Relaxed structures: amorphous SiO2/HfO2 with an oxide layer of 50% Sc and 50% Ti

Each slab has the added oxide between SiO2 below and HfO2 above. Learned potentials melted, quenched and relaxed it. DFT then relaxed only its middle, for up to 12 steps.

A slab (Hf24O110Sc4Si24Ti4), relaxed in r2SCAN:
166
Lattice="10.5 0 0 0 10.5 0 0 0 29" pbc="T T F"
O 4.682 3.587 5.402
O 3.889 1.062 5.486
O 7.399 4.626 5.514
O 5.248 6.187 5.479
O 4.439 8.883 5.576
O 2.062 2.992 5.839
O 0.279 1.008 5.919
Si 5.783 4.693 5.897
Si 3.622 2.554 6.125
O 9.86 3.636 6.09
O 9.553 6.292 6.248
O 8.658 9.953 6.175
Si 5.192 7.603 6.274
Si 4.602 10.347 6.283
Si 0.587 2.57 6.411
Si 8.778 4.847 6.414
O 6.201 0.14 6.451
O 6.732 8.081 6.551
O 0.325 8.695 6.686
Si 10.162 10.208 6.716
Si 7.301 9.563 6.954
Si 10.303 7.266 7.339
O 5.727 4.439 7.49
O 4.367 7.405 7.644
O 3.867 2.398 7.745
O 4.069 10.345 7.829
O 0.714 2.523 8.026
O 8.222 4.952 7.961
O 1.017 6.368 7.955
O 10.142 0.188 8.27
Si 6.739 4.906 8.647
O 9.318 7.638 8.584
O 7.586 9.566 8.556
Si 4.22 1.172 8.771
Si 10.347 1.604 9.037
O 8.809 2.136 9.13
Si 4.479 6.776 9.118
O 5.871 1.39 9.168
O 5.825 5.966 9.4
Si 1.463 6.874 9.512
Si 8.417 8.584 9.535
O 2.991 6.281 9.595
O 6.87 3.713 9.745
O 1.349 8.547 9.709
Si 7.253 2.134 9.783
O 3.44 1.419 10.116
O 4.768 8.082 10.056
O 0.613 0.85 10.327
O 7.42 7.729 10.434
O 9.389 9.394 10.572
Si 0.526 9.681 10.588
O 0.482 6.312 10.689
Si 5.98 8.082 11.133
O 7.571 1.515 11.225
Si 3.431 1.781 11.677
O 2.507 3.075 11.83
O 6.108 9.534 11.751
Si 10.244 5.841 12.093
O 5.62 6.96 12.242
O 0.747 9.454 12.184
O 3.17 0.309 12.266
O 8.656 5.774 12.28
O 0.413 4.393 12.441
Sc 6.426 0.724 12.549
O 4.814 2.206 12.494
Si 1.926 4.139 12.93
O 2.663 5.59 13.025
Sc 9.52 10.335 13.066
O 0.045 6.834 13.385
O 3.321 8.371 13.508
O 10.286 1.563 13.569
Hf 4.397 6.423 13.625
Si 3.495 9.998 13.636
O 6.853 2.624 13.8
Si 5.296 2.997 13.936
O 4.804 4.484 13.882
Sc 1.244 8.291 13.88
O 7.772 0.253 14.033
O 4.97 10.399 14.132
O 1.992 3.272 14.333
Sc 8.513 6.098 14.27
O 2.217 10.452 14.546
Hf 8.759 2.452 14.678
O 10.205 9.405 14.675
O 8.984 4.329 14.844
Ti 1.345 1.631 14.915
O 6.525 6.238 14.853
O 4.778 2.272 15.321
Hf 6.183 0.437 15.676
O 4.249 6.727 15.732
O 1.419 7.716 15.941
O 10.363 1.812 16.037
O 8.735 7.573 16.131
O 7.659 1.792 16.217
Si 5.673 6.024 16.194
O 2.298 1.766 16.518
Hf 10.284 8.911 16.615
O 6.176 9.252 16.59
O 5.357 4.524 16.768
Hf 3.628 3.286 16.889
Ti 2.752 7.108 17.065
O 2.677 5.144 17.18
O 1.36 9.957 17.476
O 8.965 5.417 17.58
O 6.265 6.557 17.615
O 5.758 0.906 17.7
O 9.188 10.431 17.701
Ti 8.189 7.01 17.791
O 3.847 8.511 17.866
Hf 0.663 1.447 17.953
Hf 7.682 1.635 18.203
O 9.76 8.032 18.487
Hf 5.544 9.539 18.512
O 9.511 2.5 18.582
O 1.646 3.04 18.599
O 4.241 3.329 18.697
O 1.917 7.238 18.674
O 7.137 3.34 18.959
Hf 5.69 4.79 18.992
O 7.367 8.478 18.974
Hf 9.06 4.365 19.237
Hf 2.182 4.834 19.203
Hf 2.268 9.279 19.181
Ti 8.911 9.462 19.351
O 3.875 10.39 19.57
O 0.512 0.141 19.679
O 7.505 0.313 19.69
O 0.323 5.328 19.706
O 4.008 5.711 19.696
O 7.501 5.692 19.707
O 2.174 4.298 21.321
O 5.673 4.298 21.32
O 9.168 4.3 21.323
O 2.184 9.548 21.317
O 5.685 9.548 21.322
O 9.179 9.55 21.318
O 2.176 1.577 21.511
O 5.678 1.576 21.518
O 9.177 1.58 21.515
O 2.178 6.827 21.515
O 5.68 6.827 21.517
O 9.179 6.827 21.516
Hf 0.426 0.465 21.797
Hf 3.927 0.463 21.801
Hf 7.428 0.463 21.804
Hf 0.427 5.714 21.804
Hf 3.928 5.714 21.802
Hf 7.427 5.712 21.805
Hf 2.174 3.049 22.904
Hf 9.174 3.05 22.908
Hf 5.674 3.051 22.906
Hf 2.181 8.301 22.903
Hf 5.682 8.3 22.907
Hf 9.181 8.301 22.905
O 0.426 1.902 23.328
O 3.922 1.905 23.327
O 7.426 1.903 23.332
O 0.419 4.345 23.277
O 3.923 4.348 23.278
O 7.417 4.345 23.281
O 0.431 7.154 23.331
O 3.929 7.157 23.327
O 7.431 7.153 23.332
O 0.43 9.596 23.27
O 3.932 9.599 23.278
O 7.433 9.597 23.28

A slab (Hf24O110Sc4Si24Ti4), relaxed in r2SCAN:
166
Lattice="10.5 0 0 0 10.5 0 0 0 29" pbc="T T F"
O 6.337 0.711 5.535
O 6.951 3.549 5.465
O 4.456 2.57 5.836
O 8.089 6.135 5.791
O 9.718 8.455 5.848
Si 6.037 2.273 5.976
O 7.079 8.586 6.017
O 1.895 8.942 5.999
O 0.237 0.528 6.142
Si 7.242 4.876 6.437
Si 8.378 7.651 6.383
Si 0.393 9.435 6.441
O 2.039 2.406 6.472
O 3.613 6.975 6.527
O 4.548 9.423 6.506
Si 6.135 9.835 6.456
O 5.799 5.492 6.831
Si 3.227 8.515 6.854
Si 0.662 1.818 7.048
O 9.952 2.892 6.963
Si 3.451 2.865 7.091
O 3.433 4.455 7.373
Si 4.321 5.8 7.397
O 6.229 2.314 7.574
O 8.01 4.345 7.782
O 8.595 7.397 7.97
O 6.647 10.227 7.954
O 0.296 9.447 8.054
Si 8.977 3.139 8.246
O 2.76 8.645 8.428
O 3.767 2.085 8.509
Si 6.831 1.205 8.575
O 0.946 1.65 8.659
O 8.358 1.677 8.677
O 4.397 6.359 8.894
Si 1.286 8.733 9.116
O 0.512 7.299 9.292
O 9.954 3.716 9.377
Si 9.376 7.369 9.412
Si 0.567 2.666 9.901
Si 3.406 2.646 9.986
O 6.207 1.349 10.063
O 1.967 3.358 10.214
O 4.315 3.963 10.19
Si 4.646 5.541 10.322
O 9.063 6.11 10.39
O 9.169 8.688 10.404
O 1.17 9.455 10.562
O 3.396 1.284 10.854
O 6.123 5.393 11.027
O 10.381 2.251 11.317
O 3.74 6.435 11.309
Si 10.43 8.873 11.48
Si 6.271 1.439 11.695
O 8.114 3.822 11.808
O 3.529 9.071 11.794
Si 9.673 6.183 11.916
Si 3.661 0.187 12.037
O 0.295 7.361 12.012
O 7.713 1.005 12.239
O 5.823 2.935 12.222
Si 6.627 4.359 12.191
O 5.231 0.398 12.343
Si 9.566 3.293 12.287
Si 4.001 7.626 12.372
O 10.318 4.76 12.453
O 10.158 9.803 12.75
O 5.55 7.689 12.821
O 8.464 6.687 12.862
O 2.675 0.592 13.234
O 9.507 2.415 13.649
O 6.535 5.155 13.639
O 3.049 7.163 13.638
Hf 8.703 0.244 13.723
Ti 7.111 7.45 13.785
O 7.643 9.118 14.044
Sc 2.01 1.302 14.839
O 5.382 0.4 15.119
O 0.134 0.562 15.235
Si 3.405 6.783 15.164
O 10.287 7.398 15.301
O 5.909 3.472 15.496
O 8.608 4.262 15.451
Ti 6.912 4.936 15.508
O 4.781 7.592 15.479
O 8.123 0.976 15.616
O 7.412 6.842 15.599
Hf 9.54 2.433 15.721
O 3.39 2.511 15.73
O 3.339 5.263 15.684
Sc 0.723 9.007 15.674
O 0.796 3.557 15.761
Sc 10.196 5.609 15.89
O 2.583 10.181 15.959
Ti 5.203 1.914 16.063
O 2.296 7.551 16.108
Hf 4.572 9.452 16.158
Hf 2.5 3.884 16.887
O 6.314 5.55 17.432
O 4.3 0.782 17.463
O 8.73 9.008 17.513
O 6.153 9.111 17.47
Sc 7.817 0.463 17.645
O 6.385 1.929 17.584
O 1.16 5.613 17.551
O 9.066 5.776 17.57
O 9.217 2.303 17.694
Hf 7.592 7.303 17.721
O 0.957 9.052 17.733
O 1.595 1.962 17.855
Ti 2.219 7.259 18.005
O 3.549 8.779 18.059
Hf 2.42 0.124 18.153
O 3.993 3.604 18.366
O 3.493 6.267 18.672
Hf 5.22 5.267 19.036
Hf 5.086 1.931 19.155
Hf 10.473 1.941 19.163
Hf 10.275 5.699 19.162
Hf 9.969 9.07 19.179
O 9.073 0.353 19.282
Hf 5.128 9.198 19.276
O 6.131 7.286 19.495
O 8.909 7.321 19.456
O 6.359 0.26 19.647
O 0.545 3.842 19.64
O 1.049 7.275 19.595
O 1.032 0.186 19.701
O 3.743 0.302 19.716
O 6.205 3.664 19.748
O 5.077 2.011 21.328
O 10.329 2.011 21.321
O 5.078 5.511 21.328
O 10.329 5.512 21.322
O 5.079 9.01 21.327
O 10.329 9.01 21.323
O 2.356 2.006 21.523
O 7.604 2.006 21.523
O 2.356 5.506 21.521
O 7.605 5.507 21.522
O 2.357 9.006 21.519
O 7.607 9.005 21.523
Hf 1.244 0.256 21.806
Hf 6.493 0.255 21.812
Hf 1.244 3.756 21.806
Hf 6.492 3.756 21.811
Hf 1.243 7.256 21.805
Hf 6.493 7.256 21.811
Hf 3.829 2.005 22.912
Hf 9.081 2.005 22.907
Hf 3.828 5.505 22.912
Hf 9.08 5.506 22.908
Hf 3.828 9.004 22.91
Hf 9.081 9.004 22.909
O 2.684 0.256 23.334
O 5.124 0.258 23.284
O 7.936 0.255 23.335
O 10.376 0.26 23.279
O 2.683 3.757 23.334
O 5.125 3.758 23.285
O 7.936 3.756 23.334
O 10.376 3.757 23.278
O 2.683 7.256 23.333
O 5.124 7.259 23.285
O 7.935 7.255 23.336
O 10.377 7.259 23.28

A slab (Hf24O110Sc4Si24Ti4), relaxed in r2SCAN:
166
Lattice="10.5 0 0 0 10.5 0 0 0 29" pbc="T T F"
O 7.549 8.555 5.306
O 10.416 8.448 5.443
O 9.002 6.321 5.487
O 5.518 10.246 5.65
O 6.22 2.295 5.838
Si 8.935 7.883 5.847
O 3.552 1.296 5.948
O 8.865 1.651 6.031
O 2.024 6.709 6.1
O 2.268 9.375 6.059
O 0.997 1.225 6.176
O 0.493 4.634 6.246
Si 5.123 1.172 6.328
O 8.237 4.099 6.297
Si 1.264 8.144 6.347
Si 6.49 9.203 6.385
Si 7.66 2.62 6.55
Si 9.44 5.14 6.516
Si 2.34 0.419 6.582
Si 10.136 1.412 7.001
Si 1.809 5.321 6.966
O 5.609 8.139 7.24
O 3.163 4.462 7.269
O 7.305 10.165 7.433
O 8.773 8.165 7.456
O 9.89 0.076 7.879
O 0.75 8.021 7.896
O 5.156 1.197 7.966
O 10.246 2.674 8.03
O 9.471 5.821 7.993
O 2.434 0.303 8.192
O 7.465 2.416 8.154
Si 8.641 9.618 8.158
O 1.423 5.681 8.519
O 5.323 3.706 8.666
Si 4.047 4.688 8.661
O 4.529 6.225 8.672
Si 0.167 6.698 8.692
Si 5.025 7.752 8.716
Si 6.013 2.256 8.863
O 3.753 8.69 9.133
Si 2.93 10.022 9.522
Si 10.071 2.843 9.662
O 8.344 9.376 9.748
O 6.243 7.79 9.77
O 3.365 4.374 10.073
O 1.012 3.353 10.178
O 10.26 6.995 10.189
O 9.004 3.924 10.327
O 9.695 1.435 10.385
O 6.121 1.818 10.379
O 1.637 9.573 10.385
O 3.836 0.493 10.473
Si 7.165 8.746 10.692
Si 2.101 4.167 11.026
Si 5.272 0.699 11.191
O 6.132 9.868 11.231
O 1.597 5.63 11.557
Si 0.259 6.549 11.661
Si 9.699 1.286 12.022
Si 9.014 4.124 11.963
O 7.696 7.982 12.018
Si 1.323 9.485 11.969
O 2.595 3.24 12.264
O 9.63 5.595 12.327
O 0.405 0.259 12.381
O 0.532 8.011 12.35
O 9.891 2.857 12.545
O 8.349 0.758 12.704
O 5.153 1.333 12.682
O 7.591 4.137 12.741
O 2.599 9.263 12.899
Ti 4.02 2.744 13.255
O 4.829 4.237 13.784
Ti 7.226 7.929 13.825
Sc 7.07 0.811 14.145
O 6.433 9.406 14.216
O 6.13 6.55 14.327
Sc 1.813 8.039 14.281
Ti 6.779 4.363 14.372
O 0.717 6.344 14.567
O 3.604 2.137 14.901
O 6.4 2.602 14.917
O 8.684 7.921 15.103
O 0.717 9.406 15.065
O 8.188 4.925 15.572
Sc 4.587 6.346 15.741
O 8.328 0.555 15.819
Hf 9.791 6.213 15.777
O 3.026 7.668 15.931
Ti 4.58 3.2 16.017
O 5.776 4.71 16.048
O 3.306 4.728 16.139
Hf 9.594 9.499 16.066
O -0.001 7.718 17.183
O 0.166 5.233 17.296
O 3.446 2.618 17.493
O 5.831 10.28 17.463
O 5.994 2.829 17.555
Hf 2.124 8.358 17.611
O 3.198 10.051 17.552
O 0.58 10.159 17.598
Sc 7.262 1.015 17.676
O 0.852 2.71 17.685
Hf 2.047 4.425 17.688
Hf 6.969 4.856 17.7
O 5.31 6.425 17.658
O 8.317 9.346 17.892
O 8.097 6.596 18.017
Hf 2.117 1.118 18.096
O 2.221 6.391 18.349
O 8.488 3.838 18.471
Si 7.784 8.031 18.746
O 8.913 1.14 18.985
Hf 10.479 6.527 19.014
O 3.691 8.219 19.149
Hf 4.787 9.964 19.051
Hf 4.803 2.783 19.225
Hf 9.993 2.872 19.182
O 3.438 4.407 19.265
Hf 4.261 6.287 19.305
Hf 9.949 9.917 19.277
O 3.573 1.134 19.523
O 6.387 8.274 19.539
O 6.016 4.684 19.566
O 0.989 8.282 19.574
O 0.872 1.078 19.714
O 6.161 1.175 19.657
O 0.688 4.638 19.661
O 9.033 8.037 19.79
O 5.009 2.91 21.3
O 10.261 2.913 21.291
O 5.01 6.407 21.3
O 10.262 6.406 21.29
O 5.014 9.907 21.298
O 10.265 9.905 21.29
O 2.289 2.901 21.492
O 7.536 2.906 21.495
O 2.289 6.401 21.494
O 7.538 6.404 21.496
O 2.291 9.902 21.489
O 7.539 9.904 21.491
Hf 1.179 1.151 21.774
Hf 6.426 1.154 21.784
Hf 1.175 4.652 21.777
Hf 6.424 4.655 21.785
Hf 1.179 8.151 21.775
Hf 6.427 8.155 21.784
Hf 3.76 2.901 22.884
Hf 9.014 2.905 22.878
Hf 3.761 6.401 22.884
Hf 9.015 6.403 22.879
Hf 3.761 9.901 22.882
Hf 9.015 9.903 22.876
O 10.309 1.157 23.244
O 10.309 8.153 23.247
O 2.614 1.149 23.306
O 5.057 1.154 23.256
O 7.869 1.154 23.305
O 2.614 4.649 23.307
O 5.054 4.655 23.259
O 7.867 4.654 23.309
O 10.307 4.657 23.251
O 2.614 8.153 23.306
O 5.056 8.153 23.255
O 7.868 8.156 23.306

A slab (Hf24O110Sc4Si24Ti4), relaxed in r2SCAN:
166
Lattice="10.5 0 0 0 10.5 0 0 0 29" pbc="T T F"
O 6.747 2.186 5.437
O 5.884 4.93 5.351
O 7.482 9.965 5.504
O 4.007 6.961 5.636
O 6.456 7.503 5.649
O 4.28 2.982 5.8
O 2.08 8.963 5.844
O 2.395 1.121 5.919
Si 5.82 3.424 6.007
O 1.711 3.65 6.003
O 1.597 6.34 5.973
Si 5.43 6.338 6.079
Si 7.099 0.85 6.304
Si 2.645 7.499 6.325
Si 7.484 8.54 6.315
Si 2.865 2.581 6.44
O 9.919 5.189 6.423
O 8.898 7.745 6.362
Si 1.023 4.974 6.615
Si 1.762 10.338 6.674
O 0.201 0.15 7.004
O 5.765 0.5 7.204
O 8.332 1.097 7.324
Si 9.241 6.435 7.252
O 6.34 3.605 7.548
O 5.428 6.012 7.694
O 7.943 5.783 7.944
O 2.886 7.628 7.93
O 7.07 8.876 7.863
O 3.097 2.569 8.04
Si 9.657 0.679 8.134
O 2.472 10.2 8.118
O 1.308 4.886 8.217
Si 6.574 5.019 8.331
O 10.321 6.966 8.373
Si 6.027 9.979 8.454
O 10.076 2.051 8.928
Si 3.154 8.936 8.852
O 4.735 9.194 8.982
Si 0.43 5.735 9.227
O 9.516 10.088 9.374
Si 3.208 2.456 9.631
O 6.681 0.298 9.713
O 4.568 1.632 9.747
O 9.763 4.738 9.696
O 6.45 4.641 9.881
O 2.055 1.408 10.114
Si 9.774 3.165 10.068
O 2.619 8.563 10.334
O 1.358 6.175 10.459
O 3.126 3.791 10.556
Si 5.689 1.099 10.743
O 8.329 2.901 10.656
Si 9.766 9.75 10.971
Si 7.005 3.716 11.111
O 0.181 8.408 11.131
O 0.43 3.099 11.242
Si 1.59 7.665 11.189
Si 1.197 1.639 11.439
O 0.101 0.492 11.616
O 6.12 2.436 11.551
O 5.13 0.01 11.759
Sc 2.264 4.758 12.028
O 8.537 9.447 11.967
O 7.191 4.755 12.293
O 2.046 6.965 12.563
O 2.177 1.893 12.673
O 4.084 8.426 12.928
Si 4.966 9.743 13.149
O 8.057 6.887 13.535
Si 7.94 5.257 13.645
Ti 8.089 8.709 13.641
O 3.273 5.094 13.701
O 9.349 4.483 13.757
O 6.398 9.417 13.827
O 4.032 0.268 14.083
Ti 3.449 7.153 14.078
Ti 2.143 1.395 14.465
O 0.914 0.337 14.93
O 1.328 2.982 14.92
O 6.932 4.825 14.876
O 5.146 7.015 14.858
O 9.189 9.056 15.021
O 6.073 1.418 15.213
O 2.599 7.95 15.44
Sc 2.773 4.268 15.527
Si 4.665 0.744 15.551
Hf 10.13 4.009 15.564
O 1.228 5.437 15.663
O 9.112 2.164 15.764
O 3.485 1.904 15.876
Ti 5.946 5.906 15.976
O 9.232 5.76 16.087
Sc 9.878 0.116 16.296
Sc 0.23 7.235 16.268
O 4.467 9.975 16.502
Hf 7.277 2.085 16.622
O 4.347 5.155 16.552
O 0.81 9.344 17.182
O 7.77 0.272 17.308
Hf 2.894 8.915 17.348
O 6.845 6.645 17.43
O 5.441 2.359 17.627
O 7.388 3.888 17.659
O 10.157 3.919 17.701
O 2.478 3.86 17.812
O 1.742 7.049 17.819
O 9.571 7.355 17.919
Hf 8.72 5.465 18.086
O 2.709 0.285 18.17
Hf 3.516 2.1 18.237
O 9.979 0.946 18.333
Hf 3.373 5.793 18.293
O 4.309 7.663 18.326
Hf 8.277 0.08 19.222
Hf 0.995 0.127 19.317
Hf 6.109 3.491 19.346
Hf 0.872 3.946 19.301
O 4.976 5.309 19.322
Hf 6.121 7.173 19.287
Hf 0.4 7.504 19.425
O 10.107 5.547 19.639
O 1.744 2.078 19.721
O 2.013 8.855 19.747
O 7.187 8.889 19.702
O 9.897 9.295 19.738
O 7.511 1.928 19.79
O 4.472 2.446 19.848
O 7.409 5.579 19.784
O 2.155 5.435 19.853
O 0.867 0.253 21.466
O 6.118 0.25 21.468
O 0.863 3.74 21.476
O 6.114 3.74 21.47
O 0.865 7.239 21.466
O 6.116 7.241 21.464
O 3.391 0.243 21.657
O 8.641 0.247 21.664
O 3.388 3.739 21.67
O 8.639 3.744 21.673
O 3.387 7.237 21.654
O 8.638 7.245 21.661
Hf 2.275 8.991 21.943
Hf 2.271 1.99 21.956
Hf 7.523 1.994 21.958
Hf 2.271 5.488 21.955
Hf 7.523 5.493 21.953
Hf 7.526 8.995 21.951
Hf 4.857 0.24 23.047
Hf 4.856 7.238 23.043
Hf 10.107 7.244 23.048
Hf 10.11 0.244 23.051
Hf 4.858 3.738 23.053
Hf 10.107 3.743 23.059
O 0.899 1.99 23.43
O 6.147 1.992 23.427
O 0.897 5.495 23.427
O 6.147 5.492 23.419
O 0.899 8.995 23.41
O 6.147 8.991 23.415
O 3.708 1.986 23.482
O 8.959 1.993 23.487
O 3.709 5.493 23.479
O 8.957 5.498 23.481
O 3.708 8.988 23.468
O 8.96 8.994 23.479

A slab (Hf24O110Sc4Si24Ti4), relaxed in r2SCAN:
166
Lattice="10.5 0 0 0 10.5 0 0 0 29" pbc="T T F"
O 0.84 8.941 5.265
O 9.098 7.178 5.508
O 3.725 9.862 5.528
O 5.346 7.885 5.584
O 6.382 10.398 5.719
O 1.665 0.791 5.832
O 8.989 4.465 5.77
O 8.192 1.866 5.925
O 2.261 3.598 5.996
O 4.191 5.452 5.961
O 6.791 5.821 5.985
Si 9.937 8.491 6.044
Si 2.143 9.735 5.969
O 8.937 9.77 6.134
Si 5.168 9.394 6.152
Si 8.383 5.905 6.254
Si 7.77 0.373 6.433
Si 5.375 6.476 6.383
Si 1.586 2.216 6.594
Si 9.028 3.075 6.622
O 0.037 2.566 6.8
Si 2.922 4.879 6.788
O 1.899 6.135 7.027
O 2.336 8.826 7.33
O 10.449 7.977 7.499
Si 1.474 7.513 7.807
O 5.347 9.317 7.781
O 8.534 5.994 7.879
O 7.542 0.557 8.028
O 2.355 1.893 7.981
O 5.153 6.781 7.98
O 8.458 3.424 8.12
O 3.437 4.273 8.219
Si 5.214 8.133 8.895
Si 2.932 2.97 9.034
Si 8.52 4.809 8.99
O 1.786 7.202 9.361
Si 7.194 10.155 9.387
O 6.703 8.585 9.516
O 4.217 2.399 9.838
O 9.842 4.896 9.931
O 1.75 3.306 10.03
O 7.242 5.023 9.952
O 4.092 8.191 10.019
O 5.938 0.488 10.066
O 8.472 10.351 10.343
Si 5.584 1.96 10.456
Si 2.862 7.264 10.594
O 3.486 5.882 11.127
O 6.458 2.837 11.35
Si 9.977 5.412 11.469
O 10.167 6.999 11.53
Si 1.394 3.298 11.597
O 0.129 2.313 11.764
Sc 6.881 4.823 11.842
O 2.108 8.008 11.831
O 10.409 9.479 11.847
Si 8.863 9.948 11.862
O 0.884 4.794 12.049
Si 0.559 8.081 12.341
O 8.723 5.005 12.392
O 7.8 8.84 12.368
O 2.715 3.096 12.471
Sc 3.494 4.842 12.794
O 8.881 0.73 12.86
O 6.036 6.806 13.017
Si 10.156 1.671 13.169
O 5.409 4.111 13.393
Si 6.769 8.265 13.482
O 5.697 9.447 13.814
O 0.983 1.054 13.884
O 0.427 7.882 13.94
O 4.768 1.497 14.243
O 9.883 2.771 14.352
O 7.221 2.476 14.515
Si 5.67 2.838 14.505
O 3.638 5.598 14.63
O 7.564 7.695 14.758
Si 4.795 10.413 14.793
Hf 5.817 5.893 14.907
O 3.333 9.777 14.98
O 7.645 5.163 15.146
Sc 9.268 6.671 15.21
Ti 0.918 1.962 15.523
Sc 1.607 8.914 15.483
Hf 8.466 3.412 15.786
O 1.725 3.695 15.817
O 5.372 3.725 15.879
Ti 2.615 5.315 16.148
O 1.778 6.913 16.129
O 5.591 0.1 16.223
O 0.792 0.189 16.209
O 5.25 7.147 16.265
O 9.77 4.943 16.51
O 9.902 7.996 16.458
O 9.998 2.292 16.748
O 7.387 2.722 17.505
O 3.886 5.057 17.521
O 1.847 8.898 17.701
O 1.85 2.048 17.79
O 6.981 8.926 17.844
Ti 5.856 0.085 17.99
Hf 0.362 3.677 18.038
Hf 5.578 3.711 18.046
Hf 0.427 7.311 17.96
O 1.417 5.431 18.053
O 6.641 5.531 18.097
Hf 5.694 7.406 18.14
Hf 0.327 0.346 18.172
O 8.769 0.297 18.271
O 4.827 1.703 18.396
O 4.591 9.441 18.544
O 9.145 6.859 18.949
O 9.208 4.186 19.119
O 10.3 9.065 19.081
O 10.244 1.983 19.267
Hf 8.26 2.076 19.304
O 4.097 7.119 19.336
Hf 8.316 9.004 19.342
Hf 3.031 2.107 19.391
Hf 2.953 5.421 19.399
Hf 2.862 8.84 19.398
Ti 7.991 5.513 19.477
O 4.207 3.811 19.621
O 1.987 0.246 19.781
O 6.919 0.307 19.816
O 1.686 3.705 19.856
O 6.856 3.685 19.863
O 1.647 7.217 19.873
O 6.911 7.316 19.917
O 2.873 1.996 21.519
O 8.121 2.007 21.511
O 2.875 5.502 21.518
O 8.124 5.493 21.511
O 2.871 8.998 21.519
O 8.119 8.995 21.51
O 0.347 2 21.705
O 5.595 2 21.706
O 0.35 5.501 21.71
O 5.598 5.499 21.704
O 0.345 9 21.705
O 5.593 9 21.706
Hf 1.464 0.25 22.001
Hf 6.711 0.25 21.994
Hf 1.467 3.75 22.002
Hf 6.718 3.749 21.996
Hf 6.713 7.25 21.993
Hf 1.466 7.251 22.003
Hf 4.132 1.998 23.101
Hf 9.379 1.999 23.095
Hf 4.135 5.498 23.099
Hf 9.379 5.497 23.097
Hf 4.129 8.998 23.102
Hf 9.377 8.998 23.094
O 0.028 0.249 23.523
O 2.838 0.248 23.473
O 5.281 0.249 23.526
O 8.088 0.251 23.459
O 0.032 3.747 23.525
O 5.285 3.748 23.524
O 2.843 3.751 23.471
O 8.091 3.751 23.472
O 5.283 7.248 23.523
O 8.089 7.247 23.463
O 0.029 7.251 23.526
O 2.841 7.251 23.475
